Relaxed point defects in NaNbSe2 (P63/mmc)

Each is one defect in a periodic cell, named by the atoms that it adds and removes. Nearby atoms may have rearranged, and its site needn't be the most stable one. Unless it was free, the lattice is the bulk crystal's, which may come from another functional.

Na in place of one Nb atom (Na19Nb17Se36, charge -4), relaxed in r2SCAN+rVV10:
72
Lattice="10.6467 0 0 5.3234 9.2203 0 0 0 14.7729" pbc="T T T"
Na 8.883 3.075 0.048
Na 10.65 6.145 0.023
Na 5.321 3.064 0.074
Na 12.413 3.078 0.055
Na 7.105 6.151 0.053
Na 14.191 6.157 0.055
Na 8.871 9.2 0.058
Na 12.433 9.198 0.053
Na 0.004 0.002 0.175
Se 7.106 2.042 2.046
Se 10.643 2.162 1.995
Se 8.887 5.128 2.009
Se 12.414 5.134 1.998
Se 7.187 8.135 1.998
Se 14.118 8.146 1.996
Se 10.655 8.173 1.992
Se 3.533 2.034 2.053
Se 5.328 5.122 2.051
Na 0.007 0.004 3.694
Nb 5.319 3.062 3.692
Nb 8.859 3.158 3.688
Nb 12.423 3.171 3.691
Nb 7.166 6.082 3.697
Nb 10.647 6.142 3.692
Nb 14.122 6.073 3.695
Nb 8.964 9.163 3.693
Nb 12.323 9.181 3.689
Se 3.533 2.034 5.331
Se 7.109 2.043 5.333
Se 5.326 5.119 5.34
Se 10.644 2.157 5.388
Se 8.888 5.129 5.376
Se 12.41 5.136 5.389
Se 7.19 8.13 5.39
Se 14.119 8.143 5.389
Se 10.656 8.177 5.39
Na 0.004 0.001 7.211
Na 5.321 3.063 7.311
Na 8.882 3.074 7.332
Na 12.412 3.077 7.327
Na 7.107 6.151 7.337
Na 14.19 6.159 7.332
Na 8.873 9.203 7.327
Na 12.432 9.202 7.328
Na 10.65 6.147 7.363
Se 1.776 1.021 9.42
Se 5.33 1.021 9.418
Se 8.88 1.021 9.419
Se 3.557 4.097 9.418
Se 7.096 4.093 9.419
Se 10.653 4.096 9.429
Se 5.328 7.177 9.423
Se 8.875 7.17 9.431
Se 12.427 7.168 9.427
Nb 0.014 0.007 11.079
Nb 3.559 0.009 11.078
Nb 7.109 -0.001 11.078
Nb 1.789 3.074 11.079
Nb 5.331 3.072 11.079
Nb 8.875 3.079 11.078
Nb 7.105 6.144 11.08
Nb 3.557 6.154 11.08
Nb 10.659 6.153 11.078
Se 1.775 1.022 12.738
Se 5.33 1.023 12.742
Se 8.881 1.021 12.735
Se 3.556 4.098 12.738
Se 7.095 4.095 12.739
Se 10.651 4.097 12.727
Se 5.328 7.176 12.739
Se 8.875 7.172 12.729
Se 12.425 7.171 12.731

Na in place of one Nb atom (Na19Nb17Se36, charge -1, atomic moments summing to 0.8 μB), relaxed in r2SCAN+rVV10:
72
Lattice="10.6467 0 0 5.3234 9.2203 0 0 0 14.7729" pbc="T T T"
Na 5.323 3.067 0.034
Na 12.407 3.07 0.011
Na 14.194 6.16 0.013
Na 8.864 9.203 0.013
Na 12.437 9.203 0.014
Na 0.006 0.001 0.145
Se 10.628 2.187 2.003
Se 8.9 5.136 1.976
Se 12.406 5.129 2.019
Se 7.206 8.106 2.005
Se 14.107 8.138 2.03
Se 10.648 8.174 2.02
Se 3.532 2.035 2.07
Se 7.119 2.035 2.063
Se 5.325 5.136 2.062
Na 0.027 0.014 3.693
Nb 5.33 3.07 3.692
Nb 8.845 3.215 3.692
Nb 12.4 3.157 3.693
Nb 7.206 6.042 3.692
Nb 10.626 6.13 3.692
Nb 14.122 6.093 3.692
Nb 8.937 9.152 3.692
Nb 12.345 9.17 3.693
Se 3.533 2.034 5.315
Se 7.119 2.034 5.321
Se 5.326 5.135 5.323
Se 10.628 2.185 5.382
Se 8.9 5.136 5.408
Se 12.407 5.129 5.365
Se 7.207 8.105 5.38
Se 14.108 8.136 5.355
Se 10.648 8.172 5.365
Na 0.006 0 7.24
Na 5.323 3.068 7.35
Na 8.884 3.069 7.394
Na 12.407 3.07 7.374
Na 10.656 6.148 7.407
Na 7.102 6.154 7.395
Na 14.194 6.16 7.372
Na 8.864 9.203 7.372
Na 12.438 9.203 7.37
Se 1.771 1.019 9.422
Se 5.327 1.024 9.422
Se 8.881 1.017 9.424
Se 3.554 4.096 9.424
Se 7.097 4.095 9.429
Se 10.652 4.097 9.436
Se 5.324 7.179 9.424
Se 8.877 7.172 9.436
Se 12.427 7.171 9.433
Nb 0.01 0.004 11.079
Nb 3.556 0.008 11.079
Nb 7.109 0.008 11.078
Nb 1.787 3.072 11.079
Nb 5.331 3.075 11.079
Nb 8.882 3.072 11.079
Nb 3.563 6.15 11.079
Nb 7.102 6.153 11.079
Nb 10.657 6.151 11.079
Se 1.772 1.018 12.735
Se 5.327 1.023 12.734
Se 8.882 1.016 12.733
Se 3.554 4.095 12.735
Se 7.097 4.094 12.729
Se 10.653 4.096 12.721
Se 5.325 7.178 12.733
Se 8.877 7.171 12.722
Se 12.427 7.17 12.725
Na 8.884 3.069 14.763
Na 10.656 6.148 14.751
Na 7.102 6.154 14.763

Na in place of one Nb atom (Na19Nb17Se36, charge -3, atomic moments summing to 0.8 μB), relaxed in r2SCAN+rVV10:
72
Lattice="10.6467 0 0 5.3234 9.2203 0 0 0 14.7729" pbc="T T T"
Na 8.885 3.072 0.038
Na 12.41 3.071 0.047
Na 10.653 6.149 0.021
Na 7.107 6.153 0.04
Na 14.192 6.155 0.045
Na 12.431 9.202 0.048
Na 5.326 3.071 0.068
Na 8.867 9.204 0.051
Na 5.326 9.219 0.175
Se 3.542 2.043 2.048
Se 7.111 2.044 2.049
Se 10.638 2.157 1.999
Se 8.895 5.128 2.002
Se 12.41 5.122 2.007
Se 7.186 8.128 2.001
Se 14.111 8.139 1.999
Se 10.646 8.182 2.012
Se 5.33 5.131 2.054
Na 0.005 0.002 3.693
Nb 5.323 3.068 3.692
Nb 12.431 3.143 3.693
Nb 8.858 3.169 3.691
Nb 7.186 6.078 3.694
Nb 10.64 6.132 3.692
Nb 14.117 6.079 3.693
Nb 8.938 9.191 3.692
Nb 12.337 9.184 3.692
Se 3.543 2.042 5.337
Se 7.111 2.043 5.334
Se 5.33 5.13 5.334
Se 10.639 2.155 5.386
Se 8.895 5.129 5.382
Se 12.41 5.122 5.378
Se 7.189 8.125 5.385
Se 14.112 8.137 5.386
Se 10.646 8.181 5.372
Na 5.326 9.218 7.211
Na 5.326 3.071 7.318
Na 8.885 3.072 7.345
Na 12.41 3.071 7.337
Na 7.108 6.152 7.347
Na 14.191 6.155 7.34
Na 8.868 9.205 7.333
Na 12.431 9.203 7.335
Na 10.654 6.15 7.365
Se 1.773 1.02 9.422
Se 5.327 1.025 9.421
Se 8.88 1.019 9.423
Se 3.554 4.095 9.424
Se 7.099 4.095 9.426
Se 10.652 4.097 9.432
Se 5.326 7.176 9.424
Se 8.877 7.171 9.433
Se 12.427 7.17 9.431
Nb 0.01 0.004 11.079
Nb 3.556 0.007 11.078
Nb 7.108 0.006 11.078
Nb 1.786 3.072 11.08
Nb 5.332 3.076 11.079
Nb 8.882 3.074 11.078
Nb 3.562 6.149 11.079
Nb 7.105 6.151 11.079
Nb 10.658 6.151 11.079
Se 1.773 1.018 12.736
Se 5.327 1.024 12.735
Se 8.88 1.018 12.734
Se 3.555 4.094 12.736
Se 7.099 4.094 12.733
Se 10.651 4.097 12.725
Se 5.327 7.175 12.734
Se 8.877 7.171 12.726
Se 12.426 7.17 12.726

Na in place of one Se atom (Na19Nb18Se35, charge +1), relaxed in r2SCAN+rVV10:
72
Lattice="10.6467 0 0 5.3234 9.2203 0 0 0 14.7729" pbc="T T T"
Na 3.565 0.018 0.013
Na 7.085 0.015 0.015
Na 5.324 3.08 0.019
Na 7.104 6.18 0.016
Na 10.648 6.194 0.01
Na 14.196 6.179 0.022
Na 10.615 2.033 1.446
Se 3.482 2.073 2.05
Se 7.176 2.075 2.047
Se 5.332 5.147 2.032
Se 14.241 8.281 2.048
Se 8.906 5.082 2.053
Se 12.392 5.088 2.053
Se 10.645 8.215 2.069
Se 7.058 8.278 2.051
Nb 3.512 0.03 3.7
Nb 7.121 0.03 3.698
Nb 5.325 3.087 3.68
Nb 10.639 6.127 3.701
Nb 7.102 6.169 3.684
Nb 14.194 6.169 3.682
Nb 10.652 0.043 3.791
Nb 8.899 3.085 3.786
Nb 12.379 3.071 3.776
Se 5.327 5.143 5.318
Se 10.643 8.212 5.327
Se 3.56 2.079 5.359
Se 7.091 2.072 5.364
Se 10.648 2.07 5.41
Se 8.858 5.148 5.373
Se 12.439 5.145 5.362
Se 7.097 8.2 5.373
Se 14.197 8.205 5.367
Na 3.553 0.019 7.403
Na 7.095 0.014 7.402
Na 10.646 0.036 7.416
Na 5.324 3.098 7.401
Na 8.88 3.089 7.418
Na 12.415 3.092 7.415
Na 7.093 6.165 7.406
Na 10.649 6.171 7.404
Na 14.201 6.164 7.401
Se 5.324 1.027 9.439
Se 3.539 4.114 9.417
Se 7.107 4.115 9.416
Se 5.323 7.207 9.415
Se 8.891 7.205 9.439
Se 12.404 7.203 9.439
Se 1.776 1.048 9.455
Se 8.87 1.048 9.455
Se 10.647 4.122 9.455
Nb 7.113 6.18 11.049
Nb 3.553 0.033 11.102
Nb 7.108 0.03 11.103
Nb 10.654 0.028 11.092
Nb 5.33 3.092 11.051
Nb 8.878 3.104 11.092
Nb 12.428 3.103 11.093
Nb 10.655 6.172 11.101
Nb 14.193 6.179 11.05
Se 5.324 1.059 12.739
Se 3.592 4.146 12.686
Se 7.052 4.148 12.683
Se 5.324 7.14 12.68
Se 8.861 7.187 12.739
Se 12.435 7.187 12.739
Se 1.762 1.055 12.766
Se 8.887 1.056 12.767
Se 10.647 4.108 12.765
Na 1.998 3.242 14.628
Na 8.64 3.249 14.617
Na 5.328 8.956 14.614

Na in place of one Se atom (Na19Nb18Se35, charge -1, atomic moments summing to 1.7 μB), loosely relaxed in r2SCAN+rVV10:
72
Lattice="10.6467 0 0 5.3234 9.2203 0 0 0 14.7729" pbc="T T T"
Na 7.103 6.145 0.046
Na 10.642 6.156 0.034
Na 8.877 9.218 0.039
Na 12.414 9.219 0.042
Na 5.322 3.07 0.053
Na 14.192 6.148 0.05
Na 10.583 1.954 1.659
Se 3.508 2.054 2.036
Se 7.153 2.056 2.04
Se 12.403 5.102 2.035
Se 14.223 8.242 2.044
Se 5.33 5.128 2.051
Se 8.891 5.093 2.052
Se 7.073 8.23 2.052
Se 10.643 8.194 2.064
Nb 3.528 0.005 3.705
Nb 7.099 0.002 3.703
Nb 5.319 3.068 3.704
Nb 10.646 6.122 3.709
Nb 7.1 6.15 3.71
Nb 14.182 6.154 3.703
Nb 1.798 3.1 3.753
Nb 8.819 3.11 3.779
Nb 5.323 9.154 3.79
Se 10.646 2.054 5.339
Se 5.321 5.124 5.341
Se 10.642 8.197 5.338
Se 3.563 2.044 5.373
Se 7.069 2.035 5.388
Se 12.425 5.15 5.385
Se 8.869 5.16 5.396
Se 7.13 8.177 5.394
Se 14.158 8.18 5.394
Na 3.558 0.001 7.375
Na 10.646 0.017 7.359
Na 5.319 3.074 7.368
Na 8.882 3.066 7.361
Na 12.407 3.066 7.359
Na 3.552 6.145 7.381
Na 7.091 6.145 7.385
Na 10.647 6.16 7.382
Na 12.407 9.218 7.382
Se 1.774 1.024 9.438
Se 5.321 1.013 9.435
Se 8.872 1.025 9.438
Se 3.54 4.093 9.415
Se 7.103 4.091 9.416
Se 10.644 4.096 9.438
Se 5.321 7.181 9.414
Se 8.883 7.178 9.436
Se 12.407 7.178 9.435
Nb 0.005 0.004 11.086
Nb 3.552 0.007 11.099
Nb 7.107 0.007 11.096
Nb 1.778 3.076 11.086
Nb 5.325 3.073 11.061
Nb 8.876 3.078 11.087
Nb 10.653 6.148 11.097
Nb 7.107 6.152 11.059
Nb 14.193 6.152 11.059
Se 5.324 1.033 12.737
Se 3.572 4.112 12.703
Se 7.065 4.114 12.699
Se 5.321 7.13 12.696
Se 8.863 7.164 12.736
Se 12.428 7.167 12.738
Se 1.764 1.028 12.756
Se 8.88 1.027 12.758
Se 10.646 4.086 12.755
Na 1.932 3.175 14.695
Na 8.696 3.189 14.67
Na 5.327 8.985 14.66

Nb in place of one Na atom (Na17Nb19Se36, charge -2), relaxed in r2SCAN+rVV10:
72
Lattice="10.6467 0 0 5.3234 9.2203 0 0 0 14.7729" pbc="T T T"
Na 1.756 3.031 0.004
Na 8.892 3.031 0.004
Na 10.646 6.139 0.014
Na 3.568 6.173 0.005
Na 7.077 6.175 0.006
Nb 5.324 9.209 0.005
Na 8.83 9.214 0.003
Na 12.465 9.212 0.004
Se 10.646 1.99 1.939
Se 7.059 8.201 1.944
Se 14.213 8.191 1.941
Se 3.555 2.04 2.023
Se 7.088 2.038 2.02
Se 5.318 5.097 2.021
Se 8.861 5.103 2.027
Se 12.423 5.103 2.028
Se 10.639 8.195 2.021
Nb 5.317 9.208 3.635
Nb 1.762 3.023 3.661
Nb 8.864 3.022 3.664
Nb 5.318 3.058 3.685
Nb 3.563 6.134 3.671
Nb 7.061 6.14 3.668
Nb 10.634 6.134 3.667
Nb 8.838 9.214 3.667
Nb 12.428 9.217 3.668
Se 3.543 2.035 5.343
Se 7.094 2.034 5.342
Se 10.642 2.023 5.314
Se 5.317 5.114 5.343
Se 8.864 5.106 5.314
Se 12.418 5.104 5.317
Se 7.076 8.193 5.318
Se 10.64 8.189 5.319
Se 14.207 8.194 5.314
Na 1.775 3.067 7.391
Na 5.328 3.067 7.405
Na 8.872 3.067 7.389
Na 3.55 6.142 7.387
Na 7.098 6.142 7.389
Na 10.645 6.14 7.371
Na 5.323 9.215 7.39
Na 8.87 9.215 7.39
Na 12.424 9.215 7.388
Se 10.654 4.09 9.436
Se 8.877 7.171 9.436
Se 12.427 7.17 9.436
Se 1.763 1.011 9.464
Se 5.331 1.015 9.459
Se 8.894 1.012 9.461
Se 3.553 4.099 9.461
Se 7.106 4.099 9.464
Se 5.328 7.181 9.464
Nb 5.337 3.07 11.112
Nb 8.909 3.063 11.11
Nb 12.408 3.069 11.108
Nb 10.653 6.145 11.093
Nb 7.106 6.182 11.114
Nb 14.208 6.18 11.117
Nb 5.33 9.215 11.143
Nb 8.866 9.207 11.111
Nb 12.455 9.21 11.112
Se 1.757 1.011 12.837
Se 5.331 1.009 12.758
Se 8.911 1.003 12.835
Se 3.546 4.1 12.752
Se 7.111 4.1 12.753
Se 10.652 4.106 12.758
Se 5.325 7.211 12.84
Se 8.882 7.165 12.758
Se 12.415 7.163 12.756
Na 5.325 3.068 14.764

Nb in place of one Na atom (Na17Nb19Se36, charge -1, atomic moments summing to 0.8 μB), relaxed in r2SCAN+rVV10:
72
Lattice="10.6467 0 0 5.3234 9.2203 0 0 0 14.7729" pbc="T T T"
Na 1.756 3.032 0.002
Na 8.893 3.031 0.003
Na 10.647 6.141 0.011
Na 3.566 6.169 0.007
Na 7.079 6.17 0.006
Nb 5.324 9.21 0.003
Na 8.836 9.214 0.001
Na 12.459 9.212 0.004
Se 3.554 2.041 2.024
Se 7.09 2.043 2.024
Se 10.647 1.985 1.957
Se 5.322 5.103 2.027
Se 8.865 5.107 2.022
Se 12.421 5.104 2.023
Se 7.056 8.208 1.959
Se 10.641 8.196 2.021
Se 14.227 8.202 1.96
Nb 1.768 3.032 3.664
Nb 8.865 3.035 3.664
Nb 5.315 3.056 3.682
Nb 3.554 6.134 3.665
Nb 7.075 6.138 3.664
Nb 10.637 6.136 3.666
Nb 5.316 9.205 3.667
Nb 8.849 9.218 3.668
Nb 12.426 9.217 3.665
Se 3.543 2.037 5.339
Se 7.1 2.036 5.334
Se 10.645 2.032 5.317
Se 5.321 5.118 5.333
Se 8.87 5.109 5.314
Se 12.418 5.108 5.314
Se 7.09 8.189 5.317
Se 10.644 8.191 5.318
Se 14.199 8.188 5.315
Na 1.777 3.071 7.392
Na 5.325 3.068 7.402
Na 8.87 3.071 7.39
Na 3.547 6.138 7.387
Na 7.1 6.139 7.389
Na 10.646 6.141 7.375
Na 5.323 9.215 7.39
Na 8.876 9.215 7.391
Na 12.418 9.216 7.388
Se 10.65 4.087 9.445
Se 8.871 7.169 9.444
Se 12.427 7.168 9.439
Se 1.771 1.016 9.464
Se 5.327 1.015 9.461
Se 8.881 1.016 9.462
Se 3.552 4.096 9.464
Se 7.101 4.095 9.464
Se 5.325 7.172 9.462
Nb 5.333 3.069 11.112
Nb 8.896 3.065 11.114
Nb 12.415 3.069 11.113
Nb 10.656 6.147 11.096
Nb 7.106 6.168 11.115
Nb 14.202 6.171 11.115
Nb 5.331 9.218 11.112
Nb 8.868 9.207 11.113
Nb 12.445 9.206 11.111
Se 1.742 1 12.818
Se 5.329 1.009 12.757
Se 8.915 0.995 12.819
Se 3.548 4.099 12.756
Se 7.107 4.096 12.757
Se 10.648 4.101 12.752
Se 5.324 7.215 12.823
Se 8.88 7.161 12.754
Se 12.417 7.162 12.755
Na 5.323 3.066 14.768

Nb in place of one Na atom (Na17Nb19Se36, charge +1, atomic moments summing to 2.5 μB), loosely relaxed in r2SCAN+rVV10:
72
Lattice="10.6467 0 0 5.3234 9.2203 0 0 0 14.7729" pbc="T T T"
Na 1.781 3.077 0.005
Na 8.866 3.076 0.004
Na 3.542 6.126 0.003
Na 7.104 6.127 0.004
Na 10.647 6.138 0.016
Nb 5.323 9.211 0.003
Na 8.886 9.214 0.004
Na 12.408 9.213 0.002
Se 3.56 2.047 2.02
Se 7.087 2.048 2.019
Se 10.647 2.013 1.969
Se 5.324 5.101 2.019
Se 8.871 5.113 2.027
Se 12.423 5.112 2.031
Se 7.076 8.199 1.969
Se 10.646 8.191 2.03
Se 14.214 8.198 1.967
Nb 3.533 0.001 3.662
Nb 7.102 0.001 3.663
Nb 1.777 3.043 3.662
Nb 8.858 3.045 3.661
Nb 5.316 3.058 3.676
Nb 3.561 6.133 3.663
Nb 7.075 6.132 3.663
Nb 10.64 6.133 3.67
Nb 5.318 9.206 3.661
Se 3.544 2.038 5.326
Se 7.103 2.038 5.325
Se 10.647 2.034 5.303
Se 5.324 5.119 5.325
Se 8.866 5.109 5.312
Se 12.428 5.11 5.311
Se 7.092 8.19 5.303
Se 10.648 8.196 5.311
Se 14.203 8.191 5.303
Na 1.774 3.068 7.39
Na 5.324 3.068 7.4
Na 8.873 3.068 7.39
Na 3.55 6.142 7.389
Na 7.098 6.142 7.39
Na 10.647 6.141 7.377
Na 5.323 9.215 7.39
Na 8.871 9.214 7.39
Na 12.422 9.215 7.39
Se 1.768 1.013 9.476
Se 5.323 1.01 9.467
Se 8.878 1.014 9.475
Se 3.543 4.094 9.468
Se 7.104 4.095 9.467
Se 10.647 4.086 9.453
Se 5.324 7.17 9.476
Se 8.868 7.167 9.454
Se 12.426 7.167 9.453
Nb 5.33 3.071 11.109
Nb 8.895 3.071 11.116
Nb 12.409 3.07 11.115
Nb 10.654 6.145 11.103
Nb 7.112 6.158 11.117
Nb 14.194 6.16 11.117
Nb 5.329 9.217 11.117
Nb 8.869 9.202 11.116
Nb 12.437 9.202 11.116
Se 5.325 1.013 12.748
Se 3.546 4.091 12.748
Se 1.756 1.005 12.811
Se 8.895 1.004 12.81
Se 7.1 4.09 12.752
Se 10.646 4.101 12.759
Se 5.324 7.188 12.81
Se 8.882 7.156 12.76
Se 12.411 7.157 12.759
Na 5.323 3.067 14.761

Nb in place of one Se atom (Na18Nb19Se35, charge -1, atomic moments summing to 1.4 μB), relaxed in r2SCAN+rVV10:
72
Lattice="10.6467 0 0 5.3234 9.2203 0 0 0 14.7729" pbc="T T T"
Na 3.566 0.005 0.003
Na 5.299 3.084 0.024
Na 3.546 6.126 0.023
Na 7.101 6.149 0.016
Na 10.659 6.16 0.002
Na 12.282 2.993 0.083
Se 3.528 2.034 2.004
Se 7.184 2.089 2.008
Se 12.4 5.115 2.006
Se 8.88 5.17 2.046
Se 7.142 8.179 2.046
Se 10.694 8.222 2.016
Se 14.273 8.259 2.012
Se 5.353 5.142 2.06
Nb 10.015 1.682 2.376
Nb 12.343 3.028 3.612
Nb 7.131 0.022 3.67
Nb 5.321 3.07 3.694
Nb 14.193 6.146 3.695
Nb 7.141 6.172 3.745
Nb 10.653 6.176 3.689
Nb 8.904 9.206 3.689
Nb 8.672 3.307 3.848
Nb 5.428 8.926 3.851
Se 10.563 2.002 5.229
Se 3.508 2.06 5.301
Se 12.413 5.083 5.304
Se 10.709 8.23 5.319
Se 7.028 2.034 5.412
Se 5.318 5.12 5.352
Se 14.146 8.145 5.411
Se 8.931 5.271 5.487
Se 7.258 8.172 5.488
Na 0.013 0.005 7.348
Na 12.359 3.038 7.309
Na 8.882 3.083 7.348
Na 3.629 0.04 7.392
Na 7.11 0.009 7.407
Na 5.278 3.078 7.367
Na 3.531 6.107 7.367
Na 7.087 6.141 7.42
Na 10.719 6.196 7.392
Se 1.783 1.027 9.411
Se 5.333 1.037 9.428
Se 8.887 1.034 9.411
Se 3.54 4.094 9.414
Se 7.095 4.095 9.416
Se 10.652 4.106 9.411
Se 5.318 7.171 9.416
Se 8.887 7.181 9.421
Se 12.436 7.176 9.426
Nb 0.015 0.007 11.061
Nb 3.566 0.008 11.068
Nb 7.117 0.014 11.064
Nb 1.782 3.08 11.064
Nb 5.322 3.087 11.071
Nb 8.884 3.087 11.061
Nb 3.557 6.143 11.07
Nb 7.111 6.157 11.06
Nb 10.66 6.161 11.067
Se 1.791 1.029 12.707
Se 5.338 1.03 12.722
Se 8.883 1.031 12.699
Se 3.536 4.091 12.729
Se 7.088 4.109 12.709
Se 10.659 4.11 12.708
Se 5.327 7.158 12.709
Se 8.876 7.174 12.72
Se 12.433 7.181 12.72
Na 8.863 3.168 14.669
Na 5.4 9.166 14.67
Na 7.165 0.04 14.764

Nb in place of one Se atom (Na18Nb19Se35, charge -3), relaxed in r2SCAN+rVV10:
72
Lattice="10.6467 0 0 5.3234 9.2203 0 0 0 14.7729" pbc="T T T"
Na 5.338 3.103 0.006
Na 10.649 6.052 0.008
Na 7.072 6.208 0.032
Na 14.22 6.195 0.037
Na 8.871 9.203 0.002
Na 12.416 9.209 0.013
Na 10.636 0.318 0.176
Se 3.646 2.006 1.993
Se 7.036 2.017 2.026
Se 8.846 5.081 1.997
Se 12.438 5.055 1.979
Se 10.641 8.157 2.02
Se 7.083 8.269 2.025
Se 14.196 8.262 2.019
Se 5.327 5.114 2.058
Nb 10.648 2.966 2.51
Nb 10.629 0.153 3.611
Nb 10.634 6.109 3.649
Nb 3.577 0.007 3.703
Nb 5.318 3.021 3.745
Nb 7.08 6.179 3.695
Nb 14.197 6.155 3.694
Nb 12.371 9.21 3.704
Nb 2.149 3.031 3.793
Nb 8.5 3.107 3.823
Se 10.644 2.214 5.18
Se 5.325 5.146 5.339
Se 10.641 8.12 5.333
Se 7.044 8.267 5.316
Se 14.234 8.252 5.305
Se 8.825 5.213 5.387
Se 12.457 5.167 5.373
Se 3.671 1.929 5.545
Se 6.994 1.928 5.527
Na 10.634 0.12 7.271
Na 1.787 3.073 7.307
Na 8.866 3.085 7.309
Na 7.071 6.21 7.345
Na 14.216 6.195 7.328
Na 5.334 3.119 7.416
Na 10.661 6.113 7.357
Na 8.88 9.127 7.379
Na 12.406 9.131 7.373
Se 1.771 1.027 9.389
Se 5.324 1.029 9.409
Se 8.87 1.031 9.394
Se 3.553 4.117 9.409
Se 7.106 4.12 9.409
Se 10.649 4.082 9.381
Se 5.323 7.194 9.403
Se 8.878 7.167 9.41
Se 12.431 7.164 9.407
Nb 7.097 0.007 11.049
Nb 10.659 6.132 11.036
Nb 3.553 0.014 11.05
Nb 10.652 0.02 11.058
Nb 5.337 3.085 11.059
Nb 8.887 3.083 11.055
Nb 12.422 3.078 11.051
Nb 3.564 6.169 11.066
Nb 7.1 6.173 11.066
Se 1.775 1.026 12.702
Se 5.325 1.028 12.714
Se 8.864 1.023 12.701
Se 3.558 4.111 12.717
Se 7.098 4.117 12.716
Se 10.653 4.092 12.694
Se 5.324 7.206 12.729
Se 8.889 7.17 12.71
Se 12.413 7.17 12.711
Na 1.831 3.032 14.737
Na 8.83 3.041 14.735

Nb in place of one Se atom (Na18Nb19Se35, charge -2, atomic moments summing to 0.6 μB), relaxed in r2SCAN+rVV10:
72
Lattice="10.6467 0 0 5.3234 9.2203 0 0 0 14.7729" pbc="T T T"
Na 3.569 0.005 0.013
Na 7.172 0.045 0.007
Na 5.302 3.076 0.041
Na 3.537 6.109 0.036
Na 7.1 6.149 0.016
Na 10.665 6.169 0.005
Na 12.244 2.968 0.135
Se 3.527 2.028 2.014
Se 7.186 2.088 2.014
Se 12.383 5.109 2.015
Se 8.883 5.196 2.022
Se 7.159 8.164 2.034
Se 10.694 8.221 2.01
Se 14.26 8.23 2.004
Se 5.353 5.137 2.056
Nb 9.94 1.656 2.423
Nb 12.318 3.015 3.6
Nb 7.127 0.005 3.67
Nb 5.323 3.075 3.703
Nb 14.188 6.137 3.699
Nb 7.149 6.172 3.74
Nb 10.629 6.192 3.698
Nb 8.91 9.185 3.695
Nb 8.699 3.372 3.831
Nb 5.454 8.908 3.825
Se 10.543 1.987 5.2
Se 3.501 2.058 5.296
Se 12.402 5.073 5.305
Se 10.712 8.236 5.338
Se 7.051 2.043 5.403
Se 5.317 5.12 5.363
Se 14.153 8.14 5.403
Se 8.924 5.288 5.513
Se 7.25 8.172 5.496
Na 0.01 0.004 7.323
Na 12.354 3.031 7.283
Na 5.28 3.069 7.347
Na 8.887 3.091 7.324
Na 14.169 6.103 7.35
Na 3.63 0.038 7.377
Na 7.118 0.019 7.388
Na 7.079 6.145 7.419
Na 10.724 6.202 7.385
Se 1.786 1.028 9.405
Se 5.338 1.041 9.422
Se 8.894 1.039 9.405
Se 3.544 4.096 9.412
Se 7.099 4.096 9.414
Se 10.658 4.106 9.407
Se 5.32 7.175 9.415
Se 8.891 7.181 9.419
Se 12.442 7.18 9.422
Nb 0.019 0.013 11.061
Nb 3.568 0.008 11.065
Nb 7.124 0.019 11.061
Nb 1.785 3.079 11.064
Nb 5.325 3.089 11.071
Nb 8.89 3.089 11.063
Nb 3.561 6.145 11.072
Nb 7.116 6.16 11.06
Nb 10.663 6.164 11.067
Se 1.795 1.032 12.711
Se 5.342 1.031 12.722
Se 8.887 1.035 12.701
Se 3.538 4.091 12.732
Se 7.093 4.111 12.71
Se 10.666 4.113 12.711
Se 5.329 7.165 12.712
Se 8.881 7.18 12.719
Se 12.438 7.188 12.72
Na 8.871 3.171 14.695
Na 5.4 9.176 14.702

Se in place of one Na atom (Na17Nb18Se37, charge -1), relaxed in r2SCAN+rVV10:
72
Lattice="10.6467 0 0 5.3234 9.2203 0 0 0 14.7729" pbc="T T T"
Na 3.451 0.01 0.009
Na 1.68 2.911 0.004
Na 5.367 3.058 0.016
Na 13.999 5.81 0.003
Na 6.952 6.301 0.024
Se 10.66 2.018 2.12
Se 3.56 2.066 2.085
Se 7.122 2.057 2.077
Se 5.324 5.126 2.099
Se 8.865 5.135 2.062
Se 12.404 5.12 2.097
Se 10.677 8.227 2.064
Se 7.139 8.25 2.167
Se 14.264 8.23 2.283
Nb 5.341 3.084 3.733
Nb 8.887 3.08 3.734
Nb 12.413 3.076 3.743
Nb 7.104 6.165 3.741
Nb 10.639 6.165 3.721
Nb 0.057 0.03 3.827
Nb 3.585 0.011 3.758
Nb 7.095 0.035 3.763
Nb 3.558 6.126 3.766
Se 3.57 2.078 5.386
Se 7.113 2.08 5.391
Se 10.661 2.099 5.423
Se 5.346 5.126 5.394
Se 8.882 5.14 5.369
Se 12.408 5.135 5.382
Se 7.157 8.202 5.43
Se 10.672 8.2 5.391
Se 14.205 8.205 5.427
Na 3.588 0.031 7.391
Na 7.096 0.014 7.387
Na 10.661 0.028 7.39
Na 5.328 3.081 7.394
Na 8.874 3.12 7.387
Na 12.44 3.111 7.39
Na 14.193 6.146 7.389
Na 7.109 6.16 7.392
Na 10.644 6.157 7.386
Se 8.835 1.074 9.346
Se 5.33 1.043 9.412
Se 1.811 1.061 9.356
Se 3.559 4.094 9.397
Se 7.082 4.119 9.385
Se 10.651 4.125 9.394
Se 5.32 7.185 9.351
Se 8.884 7.203 9.39
Se 12.407 7.188 9.387
Nb 10.646 0.084 10.948
Nb 3.555 0.031 11.047
Nb 7.111 0.022 11.038
Nb 1.785 3.081 11.035
Nb 8.859 3.118 11.019
Nb 7.128 6.166 11.015
Nb 10.647 6.177 11.046
Nb 14.177 6.157 11.013
Nb 5.342 3.093 11.058
Se 5.315 7.26 12.489
Se 8.891 1.085 12.612
Se 1.736 1.019 12.66
Se 5.337 1.026 12.722
Se 3.548 4.079 12.685
Se 7.103 4.137 12.712
Se 10.645 4.108 12.69
Se 8.858 7.192 12.702
Se 12.417 7.166 12.682
Na 8.931 2.988 14.771
Na 10.604 6.164 14.769
Se 4.661 8.057 14.771
Na 12.623 9.168 14.754
